Relaxed crystal structures

SbBO4 (I41/a), relaxed in r2SCAN:
{"group": "I4_1/a", "origin": 2, "cell": {"a": 4.345, "c": 10.696}, "sites": [["B", "4a", 0, 0.25, 0.125], ["Sb", "4b", 0, 0.25, 0.625], ["O", "16f", 0.1571, -0.0012, 0.1961]]}

TaSiO4 (I41/amd), relaxed in r2SCAN:
{"group": "I4_1/amd", "origin": 2, "cell": {"a": 6.587, "c": 5.869}, "sites": [["Ta", "4a", 0, 0.75, 0.125], ["Si", "4b", 0, 0.25, 0.375], ["O", "16h", 0, 0.0698, 0.1875]]}

TaBO4 (P4/nbm), relaxed in r2SCAN:
{"group": "P4/nbm", "origin": 1, "cell": {"a": 4.831, "c": 4.123}, "sites": [["Ta", "2a", 0, 0, 0], ["B", "2d", 0, 0.5, 0.5], ["O", "8m", 0.1652, 0.6652, 0.261]]}
